Relaxed structures from a DFT study of the gas-phase ligand exchange VCl4 + Al(CH3)3 → V(CH3)Cl3 + Al(CH3)2Cl

They can include metastable forms and fragments. Learned potentials proposed many of the starting structures.

A free molecule (1 C, 3 Cl, 3 H and 1 V atoms, doublet), relaxed in ωB97X-D3(BJ):
8
pbc="F F F"
V 0.662 -0.631 0.088
C -0.78 0.696 -0.132
H -0.818 1.049 -1.173
H -1.741 0.269 0.192
H -0.466 1.509 0.545
Cl 0.009 -2.163 -1.235
Cl 2.462 0.385 -0.456
Cl 0.672 -1.116 2.171

The products' complex (1 Al, 3 C, 4 Cl, 9 H and 1 V atoms, doublet), relaxed in ωB97X-D3(BJ):
18
pbc="F F F"
V -0.33 0.323 2.072
Cl -1.457 1.85 3.146
Cl 1.035 -1.008 0.538
Cl -1.65 0.69 0.192
Cl -0.583 -1.317 3.405
Al -0.323 -0.556 -1.221
C 1.358 1.379 2.333
H 2.207 0.683 2.353
H 1.296 2 3.232
H 1.388 2.005 1.423
C 0.581 0.698 -2.396
H 1.028 1.536 -1.835
H -0.112 1.129 -3.138
H 1.394 0.207 -2.958
C -1.306 -2.155 -1.709
H -1.737 -2.651 -0.824
H -0.654 -2.888 -2.214
H -2.134 -1.926 -2.4

The reactants' complex (1 Al, 3 C, 4 Cl, 9 H and 1 V atoms, doublet), relaxed in ωB97X-D3(BJ):
18
pbc="F F F"
V -0.792 2.706 0.654
Cl 1.298 2.943 0.721
Cl -1.33 0.721 1.306
Cl -1.583 4.038 2.095
Cl -1.752 3.113 -1.174
Al 0.204 -0.893 -0.148
C 1.705 -0.919 1.113
H 2.503 -1.586 0.739
H 2.167 0.071 1.264
H 1.41 -1.306 2.103
C -1.107 -2.351 -0.125
H -0.717 -3.228 -0.673
H -2.058 -2.072 -0.61
H -1.339 -2.695 0.897
C 0.318 0.218 -1.767
H 0.889 -0.358 -2.52
H -0.666 0.424 -2.22
H 0.852 1.175 -1.654
